Relaxed structures from a DFT study of one Mn atom on free-standing monolayer 1T-PtSe2 with one Pt vacancy

They can include metastable forms and reference structures, such as a clean host or a free molecule. Learned potentials proposed many of the starting structures, and made any amorphous part.

A slab (MnPt15Se32, net moment 1 μB), relaxed in r2SCAN+rVV10:
48
Lattice="14.737 0 0 -7.3685 12.7626 0 0 0 17" pbc="T T F"
Se 2.029 1.085 6.935
Se 12.716 1.091 6.935
Se 7.374 12.468 7.042
Se 5.505 0.993 7.09
Se 9.238 0.994 7.088
Se 0.004 4.181 7.093
Se 3.697 4.168 7.089
Se 7.372 4.188 7.122
Se 11.048 4.173 7.092
Se -1.844 7.378 7.113
Se 1.849 7.375 7.111
Se 0.003 10.551 7.101
Se 5.562 7.434 7.182
Se 9.176 7.437 7.181
Se -3.76 10.542 7.156
Se 3.768 10.538 7.154
Pt 1.837 3.107 8.423
Pt 5.529 3.114 8.438
Pt 9.216 3.115 8.438
Pt 12.906 3.106 8.422
Pt 0.003 6.306 8.428
Pt 3.681 6.3 8.44
Pt 11.058 6.307 8.442
Pt -1.862 9.497 8.44
Pt 1.87 9.496 8.435
Pt 0.005 12.68 8.417
Pt 3.704 12.685 8.449
Pt 7.371 6.31 8.487
Pt -3.694 12.684 8.456
Pt 5.527 9.461 8.58
Pt 9.222 9.465 8.589
Mn 7.383 12.562 9.59
Se -1.831 5.211 9.741
Se 1.836 5.21 9.74
Se -1.847 11.644 9.736
Se 1.86 11.642 9.732
Se 7.373 2.045 9.752
Se 3.679 2.058 9.768
Se 11.065 2.057 9.766
Se 5.516 5.231 9.777
Se 9.226 5.232 9.778
Se -3.577 8.364 9.834
Se 0.007 8.427 9.769
Se 3.566 8.351 9.84
Se 7.371 8.43 9.842
Se 0.003 2.282 9.934
Se 5.232 11.457 10.049
Se -5.214 11.457 10.065

A slab (MnPt15Se32, net moment 1 μB), relaxed in r2SCAN+rVV10:
48
Lattice="14.737 0 0 -7.3685 12.7626 0 0 0 17" pbc="T T F"
Se 5.505 1.024 7.112
Se 9.239 1.025 7.112
Se 1.913 1.106 7.068
Se 12.831 1.107 7.068
Se 0.004 4.233 7.142
Se 3.684 4.197 7.106
Se 7.372 4.204 7.115
Se 11.06 4.197 7.106
Se -1.837 7.406 7.105
Se 1.844 7.406 7.105
Se 5.539 7.411 7.112
Se 9.205 7.41 7.112
Mn 7.374 10.456 7.144
Se -3.719 10.597 7.098
Se 0.004 10.61 7.084
Se 3.726 10.597 7.099
Pt 5.526 3.146 8.443
Pt 9.218 3.146 8.443
Pt 3.679 6.338 8.434
Pt 7.372 6.331 8.442
Pt 11.065 6.338 8.434
Pt -1.845 9.538 8.417
Pt 1.852 9.538 8.418
Pt -3.692 12.725 8.439
Pt 0.004 12.724 8.429
Pt 3.699 12.725 8.439
Se 7.371 12.665 8.377
Pt -1.833 3.181 8.478
Pt 1.84 3.181 8.478
Pt 0.004 6.363 8.453
Pt 5.515 9.499 8.46
Pt 9.23 9.498 8.461
Se -1.859 11.661 9.745
Se 1.867 11.661 9.745
Se 3.687 2.086 9.781
Se 7.372 2.081 9.765
Se 11.057 2.086 9.782
Se -1.843 5.3 9.775
Se 1.85 5.3 9.776
Se 5.524 5.277 9.763
Se 9.22 5.277 9.763
Se -3.552 8.411 9.84
Se 3.559 8.411 9.84
Se 0.003 8.5 9.752
Se 7.372 8.468 9.755
Se -5.424 11.557 9.837
Se 5.432 11.557 9.837
Se 0.004 2.332 9.932

A slab (MnPt15Se32, net moment 1 μB), relaxed in r2SCAN+rVV10:
48
Lattice="14.737 0 0 -7.3685 12.7626 0 0 0 17" pbc="T T F"
Se 5.57 7.36 6.44
Se 9.162 7.362 6.44
Se 3.667 4.125 6.544
Se 7.366 4.119 6.523
Se 11.065 4.125 6.544
Se -1.846 7.395 6.469
Se 1.842 7.395 6.469
Se -3.761 10.599 6.534
Se -0.002 10.583 6.518
Se 3.757 10.6 6.534
Se 5.468 0.966 6.593
Se 9.265 0.966 6.593
Se -0.002 4.193 6.607
Se 1.681 0.948 6.809
Se 13.051 0.949 6.808
Pt 3.705 6.328 7.779
Pt 7.366 6.275 7.807
Pt 11.027 6.329 7.779
Pt -0.002 6.367 7.837
Pt -1.875 9.519 7.814
Pt 1.87 9.519 7.815
Pt 5.556 9.452 7.844
Pt 9.176 9.453 7.844
Pt 5.515 3.097 7.888
Pt 9.217 3.097 7.887
Pt -0.002 12.682 7.878
Pt -1.836 3.179 7.994
Pt 1.832 3.178 7.994
Pt -3.725 12.674 7.958
Pt 3.721 12.674 7.959
Mn 7.366 12.568 8.273
Se 5.518 5.258 9.149
Se 9.214 5.259 9.149
Se -3.66 8.406 9.131
Se 3.656 8.406 9.132
Se 7.366 8.39 9.122
Se -0.002 8.477 9.149
Se 7.366 2.047 9.211
Se -1.895 5.385 9.176
Se 1.891 5.385 9.176
Se -1.843 11.605 9.195
Se 1.839 11.605 9.195
Se 3.68 2.062 9.282
Se 11.053 2.062 9.282
Se -5.448 11.411 9.303
Se 5.444 11.409 9.302
Se -0.003 2.867 9.661
Se -0.011 0.762 10.56

A slab (MnPt15Se32, net moment 1 μB), relaxed in r2SCAN+rVV10:
48
Lattice="14.737 0 0 -7.3685 12.7626 0 0 0 17" pbc="T T F"
Se 6.658 12.439 6.607
Se 12.393 1.224 7.156
Se 0.044 4.187 7.483
Se 11.024 4.259 7.521
Se 1.867 7.399 7.532
Se 3.747 10.594 7.544
Se 1.995 0.968 7.566
Se 5.533 1 7.639
Se 9.14 1.032 7.556
Se 3.713 4.201 7.572
Se 7.364 4.24 7.577
Se -1.832 7.408 7.558
Se 5.577 7.459 7.586
Se 9.204 7.495 7.631
Se 0.01 10.588 7.606
Se -3.698 10.593 7.665
Pt 12.897 3.119 8.754
Pt 0.028 6.315 8.842
Pt 3.662 12.747 8.817
Pt 1.863 3.114 8.861
Pt 5.542 3.155 8.921
Pt 9.207 3.169 8.88
Pt 3.71 6.345 8.875
Pt -3.67 6.356 8.901
Pt 7.381 6.369 8.926
Pt -1.825 9.513 8.933
Pt 1.883 9.517 8.88
Pt 5.557 9.551 8.933
Mn -7.117 12.589 8.875
Pt 0.015 12.71 8.942
Pt -5.513 9.548 9.026
Pt -3.628 12.705 9.003
Se -0.034 2.043 10.108
Se 11.073 2.097 10.149
Se 5.589 11.733 10.097
Se 7.394 2.097 10.243
Se -1.791 5.199 10.152
Se 1.851 5.258 10.178
Se 5.537 5.292 10.229
Se 9.229 5.286 10.227
Se 0.045 8.412 10.222
Se 3.696 8.459 10.192
Se 1.898 11.632 10.227
Se 3.695 2.106 10.259
Se -3.608 8.424 10.281
Se 7.362 8.502 10.262
Se -1.773 11.611 10.317
Se -5.44 11.61 10.393

A slab (MnPt15Se32, net moment 1 μB), relaxed in r2SCAN+rVV10:
48
Lattice="14.737 0 0 -7.3685 12.7626 0 0 0 17" pbc="T T F"
Se 1.824 1.084 7.154
Se 5.513 1.088 7.177
Se 9.219 1.088 7.177
Se 12.908 1.084 7.154
Se -0.002 4.28 7.175
Se 3.672 4.277 7.177
Se 7.366 4.284 7.17
Se 11.061 4.277 7.177
Se -1.843 7.475 7.177
Se 1.839 7.475 7.177
Se 5.525 7.486 7.177
Se 9.208 7.486 7.177
Se -3.69 10.667 7.175
Se -0.002 10.664 7.176
Se 3.685 10.667 7.175
Se 7.366 10.683 7.154
Mn -0.002 0.03 8.5
Pt 3.667 0.03 8.5
Pt 7.366 0.03 8.5
Pt 11.066 0.03 8.5
Pt -1.836 3.207 8.5
Pt 1.832 3.207 8.5
Pt 5.522 3.219 8.499
Pt 9.211 3.219 8.499
Pt -3.686 6.411 8.5
Pt -0.002 6.408 8.502
Pt 3.682 6.411 8.5
Pt 7.366 6.413 8.499
Pt -5.536 9.615 8.5
Pt -1.846 9.603 8.501
Pt 1.842 9.603 8.501
Pt 5.532 9.615 8.5
Se -0.002 2.138 9.846
Se 3.679 2.155 9.825
Se 7.366 2.158 9.824
Se 11.054 2.155 9.825
Se -1.844 5.335 9.823
Se 1.839 5.335 9.823
Se 5.525 5.347 9.823
Se 9.207 5.347 9.824
Se -3.696 8.544 9.823
Se -0.002 8.538 9.83
Se 3.692 8.545 9.823
Se 7.366 8.542 9.825
Se -5.545 11.738 9.846
Se -1.855 11.734 9.823
Se 1.85 11.734 9.823
Se 5.54 11.738 9.846
